Relaxed surfaces of K2NaScO3 (Cmme)

Miller indices refer to the conventional cell with roughly a = 6.6 Å, b = 11.4 Å, c = 6.9 Å. A slab's termination, or an adsorbate's site, needn't be the most stable one. Unless it was free, the lattice is the bulk crystal's, which may come from another functional.

A (111) slab (12 K, 6 Na, 18 O and 6 Sc atoms), relaxed in r2SCAN with the first 14 atoms held:
42
Lattice="6.4648 0 0 -3.2002 8.8668 0 0 0 27.9155" pbc="T T F"
K 0.784 6.128 12.126
O 1.6 8.837 12.53
K -0.848 2.68 12.933
Na 2.384 3.514 13.616
K -2.448 7.948 13.616
O 4.192 4.992 13.756
O 2.56 1.306 14.368
Sc 0.784 8.85 14.355
O -0.032 7.058 14.703
O 0.576 3.943 15.037
Sc -0.848 5.266 15.051
O 5.409 0.257 15.649
Na 0.752 1.735 15.789
K 2.384 6.168 15.789
K 1.566 0.956 8.127
O 1.7 3.48 8.318
K 1.659 6.119 8.493
K 4.114 3.101 9.115
O 0.413 8.635 9.528
Na -1.166 7.009 9.71
Sc 0.743 3.484 10.005
O -0.133 1.641 10.229
O -0.605 4.931 10.204
O 3.214 7.229 10.369
Sc 2.098 8.813 10.568
O 2.119 3.666 11.39
Na 3.832 5.199 11.457
K 2.31 1.063 11.578
K 4.101 2.597 16.423
O -1.709 5.239 16.853
K -1.114 7.92 17.234
K 0.777 4.416 17.891
Na 2.327 8.795 17.969
O 0.736 1.575 18.279
O 2.554 6.584 18.498
Sc 3.993 5.281 18.716
O 3.21 3.4 18.989
O 3.568 0.295 19.124
Sc 2.338 1.699 19.293
O -0.848 5.339 19.773
Na 0.727 6.96 19.811
K 5.466 2.727 20.137

A (101) slab (20 K, 10 Na, 30 O and 10 Sc atoms), relaxed in r2SCAN with the first 16 atoms held:
70
Lattice="9.4486 0 0 0 11.1787 0 0 0 25.8705" pbc="T T F"
K 6.689 8.384 11.015
K 8.255 2.795 12.497
O 8.367 6.736 12.603
Sc 3.594 8.384 12.558
O 8.367 10.032 12.603
K 1.631 0 12.935
Na 6.355 0 12.935
O 1.631 2.795 12.935
K 1.631 5.589 12.935
Na 6.355 5.589 12.935
O 1.631 8.384 12.935
O 4.344 6.736 13.267
Sc 9.116 8.384 13.313
O 4.344 10.032 13.267
K 4.455 2.795 13.373
K 6.021 8.384 14.856
K 3.508 2.795 7.846
Sc 8.033 8.384 7.908
K 6.087 0.054 8.088
K 6.087 5.536 8.088
O 5.988 2.795 8.219
O 3.44 6.576 8.198
O 6.125 8.384 8.225
O 3.44 10.192 8.198
Na 1.37 5.825 8.485
Na 1.37 10.943 8.485
O 8.786 6.82 8.645
Sc 4.112 8.384 8.574
O 8.786 9.948 8.645
K 8.638 2.795 8.87
O 1.017 1.188 10.214
Sc 5.783 2.795 10.172
O 1.017 4.401 10.214
K 1.08 8.384 10.203
O 3.8 2.795 10.54
K 3.981 5.609 10.624
Na 8.518 5.602 10.619
O 3.926 8.384 10.591
K 3.981 11.159 10.624
Na 8.518 11.166 10.619
O 6.58 1.16 10.904
Sc 1.848 2.795 10.936
O 6.58 4.429 10.904
Sc 1.414 2.795 14.934
O 6.131 1.16 14.967
O 6.131 4.429 14.967
K 8.729 5.609 15.247
K 8.729 11.159 15.247
O 8.91 2.795 15.33
Na 4.192 5.602 15.252
O 8.785 8.384 15.279
Na 4.192 11.166 15.252
O 2.245 1.188 15.657
Sc 6.927 2.795 15.699
O 2.245 4.401 15.657
K 2.182 8.384 15.667
K 4.072 2.795 17
O 3.924 6.82 17.226
O 3.924 9.948 17.226
Sc 8.599 8.384 17.297
Na 1.892 5.825 17.386
Na 1.892 10.943 17.386
O 6.585 8.384 17.646
O 6.722 2.795 17.651
O 9.27 6.576 17.672
O 9.27 10.192 17.672
K 6.623 0.054 17.782
K 6.623 5.536 17.782
K 9.203 2.795 18.024
Sc 4.678 8.384 17.962

A (111) slab (24 K, 12 Na, 36 O and 12 Sc atoms), relaxed in r2SCAN with the first 30 atoms held:
84
Lattice="9.4266 0 0 4.3894 12.1617 0 0 0 28.5986" pbc="T T F"
O 4.971 3.378 12.126
O 7.166 9.459 12.126
K 7.242 1.69 12.53
K 9.437 7.771 12.53
K 3.314 1.407 13.213
Na 9.124 4.447 13.213
K 5.509 7.488 13.213
Na 11.319 10.528 13.213
O 9.901 2.245 13.353
O 12.096 8.326 13.353
Sc 5.26 4.141 13.951
O 6.988 5.032 13.965
Sc 7.454 10.222 13.951
O 9.183 11.113 13.965
O 3.851 5.517 14.299
O 6.046 11.598 14.299
Sc 9.675 0.812 14.647
O 10.142 6.002 14.634
Sc 11.87 6.893 14.647
O 12.336 12.083 14.634
O 5.034 2.708 15.246
O 7.229 8.789 15.246
Na 5.81 0.506 15.386
K 2.194 3.546 15.386
Na 8.005 6.587 15.386
K 4.389 9.627 15.386
K 7.692 3.263 16.069
K 9.887 9.344 16.069
O 9.964 1.576 16.472
O 12.159 7.657 16.472
O 11.634 10.964 7.897
K 9.503 9.707 8.049
K 4.532 9.988 8.055
K 2.725 3.795 8.194
K 7.659 2.744 8.726
O 5.157 4.12 9.077
O 7.044 10.32 9.093
Na 4.346 6.241 9.165
Na 1.973 0.291 9.295
O 11.538 6.149 9.463
Sc 9.66 5.995 9.61
Sc 11.835 11.869 9.584
O 9.22 0.6 9.777
O 8.517 7.521 9.962
O 6.075 1.169 10.092
O 2.85 2.163 10.209
Sc 4.755 2.624 10.283
O 5.174 7.901 10.328
Sc 6.915 8.786 10.261
O 9.175 4.471 10.639
Na 10.104 2.298 11.006
K 6.641 5.324 11.042
Na 12.406 8.424 10.997
O 11.624 10.541 11.008
K 9.038 11.239 11.089
K 2.612 4.683 11.739
K 4.756 10.994 11.793
K 2.947 0.041 16.805
K 5.091 6.352 16.86
K 12.481 11.957 17.51
O 5.506 0.493 17.59
Na 4.723 2.61 17.601
K 10.489 5.71 17.557
Na 7.026 8.737 17.593
O 7.954 6.564 17.959
Sc 10.214 2.248 18.338
O 2.529 3.133 18.271
Sc 12.374 8.41 18.315
O 4.853 8.871 18.389
O 11.055 9.865 18.507
O 8.613 3.513 18.636
O 7.91 10.434 18.822
Sc 7.47 5.04 18.988
Sc 9.684 11.327 19.015
O 5.591 4.885 19.136
Na 5.73 10.743 19.303
Na 3.357 4.793 19.434
O 0.659 0.715 19.506
O 2.546 6.915 19.522
K 9.471 8.291 19.872
K 4.978 7.239 20.405
K 3.171 1.046 20.544
K 7.627 1.327 20.55
O 5.495 0.07 20.701

A (010) slab (8 K, 4 Na, 12 O and 4 Sc atoms), relaxed in r2SCAN with the first 8 atoms held:
28
Lattice="6.4969 0 0 0 6.8605 0 0 0 26.7387" pbc="T T F"
O 0 2.198 12.222
O 3.248 4.662 12.222
K 1.624 0 13.369
K 4.873 0 13.369
Na 1.624 3.43 13.369
Na 4.873 3.43 13.369
O 3.248 2.198 14.516
O 0 4.662 14.516
K 4.873 0 7.979
Na 1.624 3.43 8.1
O 0.023 2.259 8.952
O 3.225 4.601 8.952
O 4.873 0 10.514
Sc 0.038 1.169 10.564
Sc 3.211 5.691 10.564
O 1.624 0 10.712
K 3.361 2.359 10.669
K 6.384 4.502 10.669
O 4.873 0 16.027
K 0.113 2.359 16.069
K 3.135 4.502 16.069
O 1.624 0 16.225
Sc 3.286 1.169 16.174
Sc 6.459 5.691 16.174
O 3.272 2.259 17.786
O 6.474 4.601 17.786
Na 4.873 3.43 18.639
K 1.624 0 18.76

A (221) slab (16 K, 8 Na, 24 O and 8 Sc atoms), relaxed in r2SCAN with the first 22 atoms held:
56
Lattice="6.4648 0 0 -3.2002 14.8263 0 0 0 25.9568" pbc="T T F"
K 0.848 0.483 11.27
O -0.927 12.858 11.379
O 1.665 3.192 11.679
Na -0.752 6.899 11.679
O 3.297 10.605 11.679
Na 0.881 14.312 11.679
O 1.056 8.353 11.978
K 2.481 5.901 12.087
Sc -2.352 12.216 12.537
O 2.688 13.485 12.912
O 3.905 1.376 13.045
K -0.752 3.724 12.978
K 0.881 11.137 12.978
Sc 2.481 2.645 13.42
K 4.113 8.961 13.869
O -0.927 6.509 13.979
Na 5.713 0.55 14.278
O 3.297 4.256 14.278
Na 0.881 7.963 14.278
O -1.536 11.669 14.278
O 1.056 2.004 14.577
K -0.72 14.378 14.686
K 2.358 1.771 7.776
Sc 5.728 0.524 8.329
O -2.64 14.023 8.29
K 1.305 6.952 8.694
O 2.516 4.272 8.858
O 0.072 2.125 9.05
O 4.061 0.181 9.198
O 1.504 9.561 9.168
Na -0.752 13.436 9.245
Na 4.225 5.723 9.285
K 2.49 11.912 9.276
Sc 0.95 3.775 9.902
K -0.836 9.666 10.244
O -0.344 5.143 10.264
K 4.128 2.711 10.423
O 3.78 7.559 10.47
Sc 2.441 8.996 10.781
Sc 4.152 5.866 15.175
O 2.814 7.302 15.487
K 2.466 12.151 15.534
K 0.964 5.196 15.712
O 0.473 9.719 15.692
Sc -0.821 11.086 16.055
Na 0.881 1.426 16.712
K 4.103 2.949 16.681
Na 2.368 9.139 16.672
O 5.089 5.3 16.789
O 2.533 14.681 16.758
O 0.057 12.736 16.907
O 4.078 10.59 17.099
K -1.176 7.91 17.263
Sc 0.866 14.338 17.628
O 2.768 0.839 17.667
K -2.229 13.09 18.181
